Relaxed surfaces of Sr4Cu3Sb4S12 (P1)

Miller indices refer to the conventional cell with roughly a = 11.6 Å, b = 4.1 Å, c = 11.2 Å, alpha = 90.0°, beta = 90.0°, gamma = 90.0°. A slab's termination, or an adsorbate's site, needn't be the most stable one. Unless it was free, the lattice is the bulk crystal's, which may come from another functional.

A (100) slab (6 Cu, 24 S, 8 Sb and 8 Sr atoms), relaxed in r2SCAN+rVV10 with the first 18 atoms held:
46
Lattice="7.9684 0 0 0.0639 11.1216 0 0 0 26.9669" pbc="T T F"
S 2.012 10.389 11.775
S 5.996 10.389 11.775
Sr 2.045 5.534 12.304
Sr 6.029 5.534 12.304
S 0.063 7.724 12.729
S 4.047 7.724 12.729
Cu 0.063 3.102 12.935
Cu 4.047 3.102 12.935
Cu 2.064 8.637 13.418
Cu 6.049 8.637 13.418
S 2.033 2.173 13.592
S 6.017 2.173 13.592
Sr 0.064 11.06 14.018
Sr 4.048 11.06 14.018
S 3.961 4.855 14.585
S 7.945 4.855 14.585
S 2.026 9.357 15.586
S 6.011 9.357 15.586
S 2.015 3.466 7.558
S 5.987 3.465 7.558
Sr 4 5.344 8.466
Sr 7.981 5.332 8.459
S 0.045 0.516 8.663
S 4.034 0.506 8.681
Sb 2.014 1.965 9.436
Sb 6.014 1.962 9.434
S 1.991 7.191 9.689
S 5.99 7.202 9.688
Sb 0.269 8.978 10.498
Sb 4.254 9.006 10.503
S 0.046 3.804 10.836
S 4.028 3.846 10.857
Sb 2.201 3.259 15.838
Sb 6.288 3.413 15.762
Sb 4.09 6.944 16.322
S 3.878 1.541 16.639
S 0.047 1.618 16.644
Sb 0.104 7.727 16.559
S 5.944 6.083 17.702
S 2.138 6.182 17.731
Sr 5.996 11.05 17.867
Sr 2.037 10.856 17.989
Cu 3.111 7.83 18.743
Cu 5.636 8.055 18.735
S 7.862 8.931 18.715
S 4.145 9.531 19.53

A (001) slab (6 Cu, 24 S, 8 Sb and 8 Sr atoms), relaxed in r2SCAN+rVV10 with the first 12 atoms held:
46
Lattice="7.9684 0 0 -0.0296 11.7371 0 0 0 26.5214" pbc="T T F"
S 0.032 5.334 11.636
S 4.017 5.334 11.636
S 3.931 1.553 12.62
S 7.916 1.553 12.62
Sr -0.018 8.003 13.054
Sr 3.966 8.003 13.054
Sr 2.015 3.839 13.284
Sr 5.999 3.839 13.284
S 1.961 10.228 13.94
S 5.945 10.228 13.94
S 1.961 6.498 14.94
S 5.946 6.498 14.94
Sr 7.704 2.472 7.883
S 4.249 7.209 7.916
Sr 2.095 9.107 8.01
S 7.948 7.016 8.087
S 0.282 11.457 8.213
S 3.85 11.451 8.449
Sr 6.045 9.54 8.569
S 1.976 2.77 9.586
Sb 5.64 6.166 9.702
Sb 1.627 6.194 9.861
Sb 2.106 0.326 10
S 5.953 2.543 9.983
Cu 3.894 3.164 10.803
S 1.933 8.408 10.838
Cu 0.07 3.11 10.865
S 5.935 8.23 10.991
Sb 5.932 0.445 11.675
Sb 0.14 11.363 15.385
S 0 3.5 15.464
S 3.985 3.498 15.549
Sb 4.058 11.538 15.629
Cu 2.029 8.68 15.731
Cu 5.97 8.636 15.816
Sb 7.952 5.765 16.433
Cu 1.868 2.753 16.529
Cu 6.105 2.754 16.546
S 0.007 9.216 16.625
S 3.993 9.255 16.629
S 2.055 0.573 17.112
S 5.92 0.593 17.188
Sb 3.97 5.41 17.156
S 2.078 4.319 18.328
S 5.861 4.329 18.336
Sr 3.974 2.144 18.71
